Relaxed structures: F-43m BeTe(110) on Ia-3 Sc2O3(110)

6 cells of BeTe(110) on 2 of Sc2O3(110), with [1-1-1] along [001]; the film is strained by +0.7% and +0.7% in the plane and −0.1% along its normal. The learned potential PET-MAD placed the film on the substrate, for up to three pairs of terminations. DFT then relaxed up to 6 Å on each side of the interface, with the rest of the substrate held and the rest of the film rigid, and the same atoms of each slab alone.

The interface (60 Be, 144 O, 96 Sc and 60 Te atoms), relaxed in r2SCAN+rVV10:
360
Lattice="5.6819 8.0354 0 -11.3638 8.0354 0 0 0 53.76" pbc="T T F"
O 0.885 1.275 6.914
O -8.208 6.831 6.909
O 0.315 6.831 6.909
O -1.956 9.31 6.914
Sc -3.897 2.942 7.03
O -6.112 9.026 6.999
O 2.411 9.026 6.999
Sc -6.738 10.978 7.03
O -4.955 4.7 7.071
O -7.796 12.736 7.071
Sc -1.196 1.28 7.215
O -1.998 3.292 7.227
Sc -6.881 5.369 7.192
Sc 1.642 5.369 7.192
Sc -4.037 9.315 7.215
O -4.838 11.327 7.227
O -3.697 7.355 7.271
O 4.826 7.355 7.271
Sc -10.138 7.319 7.359
Sc -1.615 7.319 7.359
O 0.819 4.048 8.394
Sc -7.284 8.191 8.413
Sc 1.239 8.191 8.413
O -2.022 12.084 8.394
O -7.834 10.309 8.553
O 0.689 10.309 8.553
Sc 1.431 2.044 8.717
O -2.148 5.714 8.703
Sc -4.203 6.022 8.653
Sc -1.41 10.079 8.717
O -4.989 13.749 8.703
Sc -7.044 14.057 8.653
O -6.322 6.366 8.82
O 2.201 6.366 8.82
Sc -1.215 3.912 9.014
Sc -4.056 11.947 9.014
O -0.637 1.825 9.082
O -9.348 8.085 9.073
O -0.825 8.085 9.073
O -3.478 9.86 9.082
Sc -6.876 4.875 10.285
Sc 1.647 4.875 10.285
O -3.662 7.302 10.332
O 4.861 7.302 10.332
O -6.51 8.752 10.315
O 2.013 8.752 10.315
O -4.745 4.79 10.402
O -7.586 12.826 10.402
Sc -1.639 6.75 10.502
Sc -7.302 10.771 10.528
Sc 1.221 10.771 10.528
Sc -4.48 14.786 10.502
O -2.433 3.157 10.585
O -5.274 11.193 10.585
O 1.902 2.85 10.661
O -0.4 5.02 10.66
O -0.94 10.886 10.661
O -3.241 13.055 10.66
Sc -4.477 9.169 10.752
Sc 4.046 9.169 10.752
O -9.194 7.935 11.897
O -0.671 7.935 11.897
O -6.621 5.987 11.971
O 1.902 5.987 11.971
Sc -4.464 6.17 11.971
Sc 4.059 6.17 11.971
O -0.413 2.155 12.145
O -3.254 10.191 12.145
Sc -1.421 4.018 12.219
Sc -7.102 8.035 12.219
Sc 1.42 8.035 12.219
Sc -4.261 12.053 12.219
O -2.428 5.88 12.293
O -5.269 13.916 12.293
O -5.011 8.136 12.541
O 3.512 8.136 12.541
Sc -9.741 9.901 12.467
Sc -1.218 9.901 12.467
O -7.584 10.084 12.467
O 0.939 10.084 12.467
Sc -9.741 6.888 13.71
Sc -1.218 6.888 13.71
O -2.428 3.023 13.795
O -4.743 5.217 13.8
O -5.269 11.058 13.795
O -7.584 13.253 13.8
O -0.413 4.885 13.869
O -3.254 12.921 13.869
Sc -1.218 1.291 13.959
O 1.902 3.248 14.049
Sc -6.9 5.309 13.959
Sc 1.623 5.309 13.959
Sc -4.059 9.327 13.959
O -0.939 11.283 14.049
O -7.705 7.311 14.117
O 0.818 7.311 14.117
O -10.546 8.762 14.122
O -2.023 8.762 14.122
Sc -4.464 3.157 14.207
Sc -7.305 11.192 14.207
O -2.17 6.255 15.45
O -4.864 8.032 15.376
O 3.659 8.032 15.376
O -5.011 14.29 15.45
Sc -1.623 4.161 15.45
Sc -4.464 12.197 15.45
O -7.852 9.715 15.625
O 0.671 9.715 15.625
Sc 1.42 2.009 15.698
Sc -4.261 6.027 15.698
Sc 4.261 6.027 15.698
Sc -1.421 10.044 15.698
O -0.671 2.338 15.772
O -3.512 10.374 15.772
O -6.353 5.798 15.947
O 2.17 5.798 15.947
Sc -6.9 7.892 15.947
Sc 1.623 7.892 15.947
O -3.659 4.021 16.02
O -6.5 12.056 16.02
Sc -1.218 0.861 17.19
Sc -4.059 8.896 17.19
O 2.023 3.291 17.274
O -0.818 4.742 17.28
O -10.425 8.805 17.348
O -1.902 8.805 17.348
O -0.818 11.326 17.274
O -3.659 12.777 17.28
Sc -1.623 6.744 17.438
Sc -7.305 10.762 17.438
Sc 1.218 10.762 17.438
Sc -4.464 14.78 17.438
O -8.11 7.168 17.528
O 0.413 7.168 17.528
O -3.78 6.836 17.597
O 4.743 6.836 17.597
O -6.095 9.03 17.602
O 2.428 9.03 17.602
Sc -7.305 5.165 17.686
Sc 1.218 5.165 17.686
O -0.939 1.969 18.93
Sc 1.218 2.152 18.93
O -3.512 3.917 18.856
O -3.78 10.005 18.93
Sc -1.623 10.188 18.93
O -6.353 11.952 18.856
O -6.095 6.173 19.104
O 2.428 6.173 19.104
Sc -1.421 4.018 19.178
Sc -7.102 8.035 19.178
Sc 1.42 8.035 19.178
Sc -4.261 12.053 19.178
O -8.11 9.898 19.252
O 0.413 9.898 19.252
Sc -4.059 5.883 19.426
O -1.902 6.066 19.426
Sc -6.9 13.919 19.426
O -4.743 14.101 19.426
O 0.671 4.119 19.5
O -2.17 12.154 19.5
Sc -4.059 2.87 20.669
Sc -6.9 10.905 20.669
O -8.11 7.04 20.754
O 0.413 7.04 20.754
O -6.095 8.903 20.828
O 2.428 8.903 20.828
O -10.425 9.235 20.759
O -1.902 9.235 20.759
Sc -1.218 1.291 20.918
Sc -6.9 5.309 20.918
Sc 1.623 5.309 20.918
Sc -4.059 9.327 20.918
O -3.78 7.266 21.008
O 4.743 7.266 21.008
O -2.023 3.294 21.076
O -4.864 4.745 21.081
O -4.864 11.329 21.076
O -7.705 12.78 21.081
Sc -10.146 7.174 21.166
Sc -1.623 7.174 21.166
O 0.803 4.036 22.319
Sc -7.335 8.177 22.389
Sc 1.206 8.167 22.421
O -7.863 10.259 22.375
O 0.658 10.301 22.397
O -2.006 12.036 22.369
Sc 1.417 2.003 22.631
O -2.179 5.692 22.585
Sc -4.266 6.026 22.617
O -4.991 13.724 22.587
Sc -7.087 14.065 22.642
O -6.36 6.354 22.705
O 2.18 6.391 22.715
Sc -1.433 10.015 22.659
O -0.674 1.796 22.893
Sc -1.193 3.869 22.881
O -0.834 8.037 22.947
O -3.503 9.818 22.9
Sc -4.038 11.929 22.877
O -9.359 8.024 22.953
O -4.762 4.781 24.238
Sc -6.869 4.923 24.188
Sc 1.65 4.916 24.153
O -3.72 7.329 24.214
O 4.89 7.307 24.219
O -6.492 8.767 24.188
O -7.587 12.835 24.242
O 1.899 8.85 24.298
Sc 1.214 10.793 24.277
Sc -1.641 6.701 24.45
Sc -7.304 10.794 24.382
O 1.919 2.847 24.485
O -2.431 3.133 24.527
O -5.213 11.177 24.486
Sc -4.487 14.78 24.465
O -0.411 4.997 24.565
Sc -4.524 9.19 24.573
O -3.246 13.022 24.604
O -0.865 10.785 24.665
Sc -1.548 1.182 24.761
O -6.553 6.135 25.738
O -9.243 8.042 25.681
O -0.652 7.961 25.687
O 1.93 6.04 25.794
Sc -4.491 6.249 25.759
Sc 4.027 6.248 25.812
Sc -1.425 4.027 26.023
O -2.602 5.658 25.975
Sc -7.175 8.075 26.049
Sc -4.259 12.106 26.042
O -0.313 2.291 26.053
Sc 1.465 7.952 26.112
O -5.418 13.655 26.148
Sc -9.662 9.901 26.21
O -3.329 9.992 26.183
O -7.607 10.084 26.235
O 3.488 8.119 26.251
Sc -1.207 9.681 26.338
O -5.082 8.203 26.479
O 0.646 9.778 27.128
Be -4.011 9.012 27.17
Be 1.183 9.847 28.557
Te 2.541 3.897 28.735
Te -2.741 7.739 28.748
Te -2.954 12.052 28.702
Te -2.952 3.766 28.769
Te -8.693 7.968 28.87
Te 2.536 7.763 29.057
Be -4.003 5.819 29.337
Be -4.164 13.973 29.255
Be 1.392 5.807 29.505
Be -9.832 9.943 29.495
Te -5.852 9.918 30.716
Te -0.234 9.95 30.746
Te -5.888 5.913 30.82
Be -7.307 11.81 30.844
Be -1.658 11.926 30.801
Te -0.307 1.846 30.938
Be -1.719 3.844 30.897
Be 4.008 7.844 30.943
Be -7.254 8.003 30.911
Be -1.67 8.007 30.904
Te -5.944 13.89 30.851
Te -0.376 5.874 31.001
Te 2.593 3.874 32.833
Te -8.768 7.885 32.849
Be -4.58 9.941 32.782
Be 1.125 9.909 32.808
Te -3.084 11.917 32.816
Be 1.192 1.861 32.899
Te -3.14 3.868 32.866
Be -4.506 5.915 32.862
Be 1.175 5.869 32.9
Te -3.122 7.944 32.857
Te 2.56 7.896 32.892
Be -4.499 13.906 32.863
Te -0.268 1.875 34.837
Be -1.683 3.886 34.838
Te -5.95 5.893 34.837
Te -0.268 5.893 34.837
Be -7.365 7.904 34.838
Be -1.683 7.903 34.838
Be 3.999 7.903 34.838
Te -5.95 9.91 34.837
Te -0.268 9.91 34.837
Be -7.365 11.921 34.838
Be -1.683 11.921 34.838
Te -5.95 13.928 34.837
Be 1.158 1.877 36.831
Te -3.109 3.884 36.83
Te 2.573 3.884 36.83
Be -4.524 5.895 36.831
Be 1.158 5.895 36.831
Te -8.791 7.902 36.83
Te -3.109 7.902 36.83
Te 2.573 7.902 36.83
Be -4.524 9.912 36.831
Be 1.158 9.912 36.831
Te -3.109 11.919 36.83
Be -4.524 13.93 36.831
Te -0.268 1.875 38.823
Be -1.683 3.886 38.824
Te -5.95 5.893 38.823
Te -0.268 5.893 38.823
Be -7.365 7.904 38.824
Be -1.683 7.903 38.824
Be 3.999 7.903 38.824
Te -5.95 9.91 38.823
Te -0.268 9.91 38.823
Be -7.365 11.921 38.824
Be -1.683 11.921 38.824
Te -5.95 13.928 38.823
Be 1.158 1.877 40.817
Te -3.109 3.884 40.816
Te 2.573 3.884 40.816
Be -4.524 5.895 40.817
Be 1.158 5.895 40.817
Te -8.791 7.902 40.816
Te -3.109 7.902 40.816
Te 2.573 7.902 40.816
Be -4.524 9.912 40.817
Be 1.158 9.912 40.817
Te -3.109 11.919 40.816
Be -4.524 13.93 40.817
Te -0.259 1.874 42.804
Be -1.671 3.883 42.783
Te -5.941 5.892 42.804
Te -0.259 5.892 42.804
Be -7.353 7.901 42.783
Be -1.671 7.901 42.783
Be 4.011 7.901 42.783
Te -5.941 9.909 42.804
Te -0.259 9.909 42.804
Be -7.353 11.918 42.783
Be -1.671 11.918 42.783
Te -5.941 13.927 42.804
Be 1.149 1.873 44.842
Te -3.114 3.882 44.771
Te 2.568 3.882 44.771
Be -4.533 5.891 44.842
Be 1.149 5.891 44.842
Te -8.796 7.9 44.771
Te -3.114 7.9 44.771
Te 2.568 7.9 44.771
Be -4.533 9.908 44.842
Be 1.149 9.908 44.842
Te -3.114 11.917 44.771
Be -4.533 13.926 44.842
Be -1.272 3.885 46.282
Be -6.954 7.902 46.282
Be -1.272 7.902 46.282
Be 4.41 7.902 46.282
Be -6.954 11.92 46.282
Be -1.272 11.92 46.282
Te -0.164 1.876 46.907
Te -5.846 5.894 46.907
Te -0.164 5.894 46.907
Te -5.846 9.911 46.907
Te -0.164 9.911 46.907
Te -5.846 13.929 46.907

The strained slab of F-43m BeTe(110) alone (60 Be and 60 Te atoms), relaxed in r2SCAN+rVV10:
120
Lattice="5.6819 8.0354 0 -11.3638 8.0354 0 0 0 32" pbc="T T F"
Te -3.039 3.881 6.918
Te 2.643 3.881 6.918
Te -8.721 7.899 6.918
Te -3.039 7.899 6.918
Te 2.643 7.899 6.918
Te -3.039 11.916 6.918
Be -4.147 5.89 7.551
Be 1.535 5.889 7.551
Be -9.829 9.907 7.551
Be -4.147 9.907 7.551
Be 1.535 9.907 7.551
Be -4.146 13.925 7.551
Be -1.726 3.885 8.985
Be -7.408 7.903 8.984
Be -1.726 7.903 8.984
Be 3.956 7.903 8.985
Be -7.408 11.92 8.985
Be -1.726 11.92 8.984
Te -0.306 1.875 9.058
Te -5.987 5.893 9.058
Te -0.306 5.893 9.058
Te -5.987 9.91 9.058
Te -0.306 9.91 9.058
Te -5.988 13.928 9.058
Be 1.133 1.872 11.045
Te -3.134 3.88 11.023
Te 2.548 3.88 11.023
Be -4.549 5.89 11.045
Be 1.133 5.89 11.045
Te -8.816 7.898 11.023
Te -3.134 7.898 11.023
Te 2.548 7.898 11.023
Be -4.549 9.907 11.045
Be 1.133 9.907 11.045
Te -3.134 11.916 11.023
Be -4.549 13.925 11.045
Te -0.304 1.868 13.012
Be -1.719 3.878 13.014
Te -5.986 5.885 13.012
Te -0.304 5.885 13.012
Be -7.401 7.896 13.014
Be -1.719 7.896 13.014
Be 3.963 7.896 13.014
Te -5.986 9.903 13.012
Te -0.304 9.903 13.012
Be -7.401 11.914 13.014
Be -1.719 11.914 13.014
Te -5.986 13.921 13.012
Be 1.122 1.87 15.007
Te -3.145 3.876 15.006
Te 2.537 3.876 15.006
Be -4.56 5.887 15.007
Be 1.122 5.887 15.007
Te -8.827 7.894 15.006
Te -3.145 7.894 15.006
Te 2.537 7.894 15.006
Be -4.56 9.905 15.007
Be 1.122 9.905 15.007
Te -3.145 11.912 15.006
Be -4.56 13.923 15.007
Te -0.304 1.868 16.999
Be -1.719 3.878 17
Te -5.986 5.885 16.999
Te -0.304 5.885 16.999
Be -7.401 7.896 17
Be -1.719 7.896 17
Be 3.963 7.896 17
Te -5.986 9.903 16.999
Te -0.304 9.903 16.999
Be -7.401 11.914 17
Be -1.719 11.914 17
Te -5.986 13.921 16.999
Be 1.122 1.87 18.993
Te -3.145 3.876 18.992
Te 2.537 3.876 18.992
Be -4.56 5.887 18.993
Be 1.122 5.887 18.993
Te -8.827 7.894 18.992
Te -3.145 7.894 18.992
Te 2.537 7.894 18.992
Be -4.56 9.905 18.993
Be 1.122 9.905 18.993
Te -3.145 11.912 18.992
Be -4.56 13.923 18.993
Te -0.295 1.867 20.98
Be -1.707 3.876 20.959
Te -5.977 5.884 20.98
Te -0.295 5.884 20.98
Be -7.389 7.893 20.959
Be -1.707 7.893 20.959
Be 3.975 7.893 20.959
Te -5.977 9.902 20.98
Te -0.295 9.902 20.98
Be -7.389 11.911 20.959
Be -1.707 11.911 20.959
Te -5.977 13.92 20.98
Te -3.15 3.875 22.946
Te 2.532 3.875 22.946
Te -8.832 7.892 22.946
Te -3.15 7.892 22.946
Te 2.532 7.892 22.946
Te -3.15 11.91 22.946
Be 1.113 1.865 23.017
Be -4.569 5.883 23.017
Be 1.113 5.883 23.017
Be -4.569 9.901 23.017
Be 1.113 9.901 23.017
Be -4.569 13.918 23.017
Be -1.308 3.877 24.457
Be -6.99 7.895 24.457
Be -1.308 7.895 24.457
Be 4.374 7.895 24.457
Be -6.99 11.912 24.457
Be -1.308 11.912 24.457
Te -0.2 1.869 25.082
Te -5.882 5.886 25.082
Te -0.2 5.886 25.082
Te -5.882 9.904 25.082
Te -0.2 9.904 25.082
Te -5.882 13.922 25.082

The interface (60 Be, 144 O, 96 Sc and 60 Te atoms), relaxed in r2SCAN+rVV10:
360
Lattice="5.6819 8.0354 0 -11.3638 8.0354 0 0 0 53.76" pbc="T T F"
O -3.457 3.939 6.881
O -6.298 11.974 6.881
O -0.845 1.969 6.962
O -3.686 10.005 6.962
Sc 1.154 2.233 7.135
O -5.919 6.439 7.096
O 2.603 6.439 7.096
O -8.202 9.745 7.114
O 0.32 9.745 7.114
Sc -1.688 10.268 7.135
Sc -1.477 3.997 7.304
Sc -7.118 8.003 7.317
Sc 1.405 8.003 7.317
Sc -4.318 12.033 7.304
O 0.702 4.106 7.443
O -2.139 12.142 7.443
Sc -4.03 5.791 7.469
O -1.932 6.009 7.464
Sc -6.871 13.826 7.469
O -4.773 14.044 7.464
Sc -6.973 10.88 8.474
Sc 1.55 10.88 8.474
O -8.107 7.025 8.709
O 0.416 7.025 8.709
Sc -6.882 5.304 8.784
Sc 1.641 5.304 8.784
O -6.138 8.913 8.768
O 2.385 8.913 8.768
O -10.431 9.222 8.79
O -1.908 9.222 8.79
Sc -1.226 1.265 8.867
Sc -4.067 9.301 8.867
O -4.878 4.728 9.013
O -3.774 7.262 9.027
O 4.749 7.262 9.027
O -7.719 12.763 9.013
O -2.062 3.25 9.071
Sc -1.66 7.117 9.117
O -4.903 11.286 9.071
Sc -4.501 15.153 9.117
O 0.826 4.019 10.274
O -7.861 10.264 10.348
O 0.662 10.264 10.348
O -2.015 12.054 10.274
Sc -7.327 8.178 10.411
Sc 1.195 8.178 10.411
Sc 1.421 2.01 10.648
O -2.176 5.679 10.557
Sc -4.273 6.023 10.632
Sc 4.25 6.023 10.632
Sc -1.42 10.045 10.648
O -5.017 13.715 10.557
O -6.356 6.352 10.672
O 2.167 6.352 10.672
O -0.673 1.783 10.873
Sc -1.213 3.865 10.871
O -9.325 8.019 10.943
O -0.803 8.019 10.943
O -3.514 9.818 10.873
Sc -4.054 11.9 10.871
Sc -6.9 4.879 12.095
Sc 1.623 4.879 12.095
O -3.659 7.308 12.18
O 4.864 7.308 12.18
O -6.5 8.759 12.185
O 2.023 8.759 12.185
O -4.743 4.787 12.253
Sc -1.623 6.744 12.343
Sc -7.305 10.762 12.343
Sc 1.218 10.762 12.343
O -7.584 12.823 12.253
Sc -4.464 14.78 12.343
O -2.428 3.15 12.433
O -5.269 11.186 12.433
O 1.902 2.818 12.502
O -0.413 5.013 12.507
O -0.939 10.853 12.502
O -3.254 13.048 12.507
Sc -1.623 1.148 12.591
Sc -4.464 9.183 12.591
O -6.621 5.987 13.835
O 1.902 5.987 13.835
Sc -4.464 6.17 13.835
Sc 4.059 6.17 13.835
O -9.194 7.935 13.761
O -0.671 7.935 13.761
O -0.413 2.155 14.009
O -3.254 10.191 14.009
Sc -1.421 4.018 14.083
Sc -7.102 8.035 14.083
Sc 1.42 8.035 14.083
Sc -4.261 12.053 14.083
O -2.428 5.88 14.157
O -5.269 13.916 14.157
Sc -9.741 9.901 14.331
Sc -1.218 9.901 14.331
O -7.584 10.084 14.331
O 0.939 10.084 14.331
O -5.011 8.136 14.405
O 3.512 8.136 14.405
Sc -9.741 6.888 15.574
Sc -1.218 6.888 15.574
O -2.428 3.023 15.659
O -0.413 4.885 15.733
O -4.743 5.217 15.664
O -5.269 11.058 15.659
O -3.254 12.921 15.733
O -7.584 13.253 15.664
Sc -1.218 1.291 15.823
Sc -6.9 5.309 15.823
Sc 1.623 5.309 15.823
Sc -4.059 9.327 15.823
O 1.902 3.248 15.912
O -0.939 11.283 15.912
O -7.705 7.311 15.981
O 0.818 7.311 15.981
O -10.546 8.762 15.986
O -2.023 8.762 15.986
Sc -4.464 3.157 16.071
Sc -7.305 11.192 16.071
O -4.864 8.032 17.24
O 3.659 8.032 17.24
Sc -1.623 4.161 17.314
O -2.17 6.255 17.314
Sc -4.464 12.197 17.314
O -5.011 14.29 17.314
O -7.852 9.715 17.489
O 0.671 9.715 17.489
Sc 1.42 2.009 17.562
O -0.671 2.338 17.636
Sc -4.261 6.027 17.562
Sc 4.261 6.027 17.562
Sc -1.421 10.044 17.562
O -3.512 10.374 17.636
O -6.353 5.798 17.811
O 2.17 5.798 17.811
Sc -6.9 7.892 17.811
Sc 1.623 7.892 17.811
O -3.659 4.021 17.884
O -6.5 12.056 17.884
Sc -1.218 0.861 19.054
O 2.023 3.291 19.138
O -0.818 4.742 19.144
Sc -4.059 8.896 19.054
O -0.818 11.326 19.138
O -3.659 12.777 19.144
O -10.425 8.805 19.212
O -1.902 8.805 19.212
Sc -1.623 6.744 19.302
Sc -7.305 10.762 19.302
Sc 1.218 10.762 19.302
Sc -4.464 14.78 19.302
O -8.11 7.168 19.392
O 0.413 7.168 19.392
O -3.78 6.836 19.46
O 4.743 6.836 19.46
O -6.095 9.03 19.466
O 2.428 9.03 19.466
Sc -7.305 5.165 19.55
Sc 1.218 5.165 19.55
O -3.512 3.917 20.72
O -6.353 11.952 20.72
O -0.939 1.969 20.793
Sc 1.218 2.152 20.793
O -3.78 10.005 20.793
Sc -1.623 10.188 20.793
Sc -1.421 4.018 21.042
O -6.095 6.173 20.968
O 2.428 6.173 20.968
Sc -7.102 8.035 21.042
Sc 1.42 8.035 21.042
Sc -4.261 12.053 21.042
O -8.11 9.898 21.115
O 0.413 9.898 21.115
Sc -4.059 5.883 21.29
O -1.902 6.066 21.29
Sc -6.9 13.919 21.29
O -4.743 14.101 21.29
O 0.671 4.119 21.364
O -2.17 12.154 21.364
Sc -4.046 2.897 22.522
Sc -6.934 10.905 22.508
O 0.403 7.031 22.602
O -8.13 7.051 22.61
O -10.403 9.223 22.641
O -1.9 9.22 22.593
O -6.106 8.909 22.67
O 2.444 8.896 22.666
Sc -4.062 9.292 22.73
Sc -1.226 1.29 22.758
Sc -6.888 5.319 22.776
Sc 1.644 5.306 22.764
O -3.781 7.28 22.822
O -2.003 3.307 22.943
O -4.88 4.767 22.902
O 4.777 7.248 22.863
O -4.891 11.326 22.901
O -7.697 12.777 22.913
Sc -1.633 7.188 22.982
Sc -4.472 15.207 23.016
O 0.91 3.965 24.22
Sc 1.208 8.175 24.246
O 0.64 10.244 24.174
O -7.922 10.257 24.233
Sc -7.29 8.171 24.268
O -2.08 12.113 24.281
O -2.21 5.716 24.413
Sc 1.393 1.986 24.535
O 2.182 6.365 24.547
Sc -1.409 10.054 24.542
O -4.889 13.741 24.525
Sc 4.239 6.002 24.587
Sc -4.307 6.11 24.566
O -6.383 6.361 24.564
Sc -4.114 11.84 24.65
O -0.667 1.785 24.72
O -3.508 9.801 24.687
Sc -1.23 3.89 24.858
O -0.83 8.046 24.867
O -9.337 8.05 24.96
O -4.784 4.675 25.809
Sc 1.626 4.88 25.91
O -6.344 8.824 25.901
Sc -6.792 4.805 25.963
O 4.927 7.342 25.954
O 2.02 8.808 25.98
O -7.69 12.694 25.971
Sc -1.661 6.71 26.074
O -3.599 7.393 26.125
Sc -7.21 10.776 26.093
Sc 1.21 10.782 26.114
O -5.257 11.21 26.124
O -0.299 5.249 26.22
Sc -4.514 14.822 26.189
O -2.389 3.044 26.269
Sc 3.918 9.12 26.258
Sc -4.505 9.2 26.334
O -0.885 10.812 26.315
O 1.781 2.771 26.607
O -2.853 13.68 27.023
Be -9.671 10.367 28.035
Be -2.577 13.219 28.444
Te 0.101 0.529 28.779
Te 1.925 7.134 28.754
Te -5.641 4.55 28.898
Te -7.46 9.832 28.925
Te -3.707 11.012 28.856
Te -1.904 5.919 28.963
Be -4.183 6.304 29.416
Be 3.455 8.848 29.407
Be -5.938 11.575 29.374
Be -0.305 7.598 29.468
Te 1.005 3.855 30.707
Te -8.528 6.513 30.719
Be 2.343 5.853 30.849
Te -2.817 2.569 30.874
Be -1.289 4.524 30.895
Be -7.141 8.508 30.928
Be -3.283 9.912 30.934
Be 0.471 11.298 30.886
Te -6.603 13.313 30.852
Be -5.138 15.296 30.889
Te -4.758 7.957 30.974
Te -0.913 9.296 30.954
Be 1.426 2.605 32.783
Be -2.366 13.287 32.805
Te 0.029 0.566 32.853
Te -5.673 4.574 32.882
Te -1.862 5.885 32.866
Be -4.229 6.545 32.901
Te 1.928 7.228 32.852
Be -0.431 7.883 32.904
Be 3.34 9.235 32.879
Te -7.585 9.923 32.866
Te -3.773 11.279 32.879
Be -6.143 11.923 32.861
Te -2.822 2.557 34.846
Te 0.966 3.896 34.846
Be -1.401 4.56 34.847
Be 2.387 5.899 34.847
Te -8.504 6.575 34.846
Te -4.716 7.914 34.846
Be -7.083 8.578 34.847
Te -0.928 9.253 34.846
Be -3.295 9.917 34.847
Be 0.493 11.256 34.847
Te -6.61 13.271 34.846
Be -5.189 15.274 34.847
Te 0.019 0.548 36.839
Be 1.44 2.551 36.84
Te -5.663 4.566 36.839
Te -1.875 5.905 36.839
Be -4.242 6.569 36.84
Te 1.913 7.245 36.839
Be -0.454 7.908 36.84
Be 3.333 9.248 36.84
Te -7.557 9.923 36.839
Te -3.769 11.262 36.839
Be -6.136 11.926 36.84
Be -2.348 13.265 36.84
Te -2.822 2.557 38.832
Te 0.966 3.896 38.832
Be -1.401 4.56 38.833
Be 2.387 5.899 38.833
Te -8.504 6.575 38.832
Te -4.716 7.914 38.832
Be -7.083 8.578 38.833
Te -0.928 9.253 38.832
Be -3.295 9.917 38.833
Be 0.493 11.256 38.833
Te -6.61 13.271 38.832
Be -5.189 15.274 38.833
Te 0.019 0.548 40.825
Be 1.44 2.551 40.826
Te -5.663 4.566 40.825
Te -1.875 5.905 40.825
Be -4.242 6.569 40.826
Te 1.913 7.245 40.825
Be -0.454 7.908 40.826
Be 3.333 9.248 40.826
Te -7.557 9.923 40.825
Te -3.769 11.262 40.825
Be -6.136 11.926 40.826
Be -2.348 13.265 40.826
Te -2.818 2.549 42.813
Te 0.97 3.888 42.813
Be -1.395 4.55 42.792
Be 2.393 5.889 42.792
Te -8.5 6.567 42.813
Te -4.712 7.906 42.813
Be -7.077 8.568 42.792
Te -0.924 9.245 42.813
Be -3.289 9.907 42.792
Be 0.499 11.246 42.792
Te -6.606 13.263 42.813
Be -5.183 15.264 42.792
Te 0.019 0.553 44.779
Te -5.663 4.571 44.779
Te -1.875 5.91 44.779
Te 1.913 7.25 44.779
Te -7.556 9.928 44.779
Te -3.769 11.267 44.779
Be 1.441 2.561 44.851
Be -4.241 6.579 44.851
Be -0.453 7.918 44.851
Be 3.335 9.257 44.851
Be -6.135 11.936 44.851
Be -2.347 13.275 44.851
Be -1.263 4.173 46.29
Be 2.525 5.512 46.29
Be -6.945 8.191 46.29
Be -3.157 9.53 46.29
Be 0.631 10.869 46.29
Be -5.051 14.887 46.29
Te -2.788 2.459 46.915
Te 1 3.798 46.915
Te -8.47 6.476 46.915
Te -4.682 7.816 46.915
Te -0.894 9.155 46.915
Te -6.576 13.173 46.915
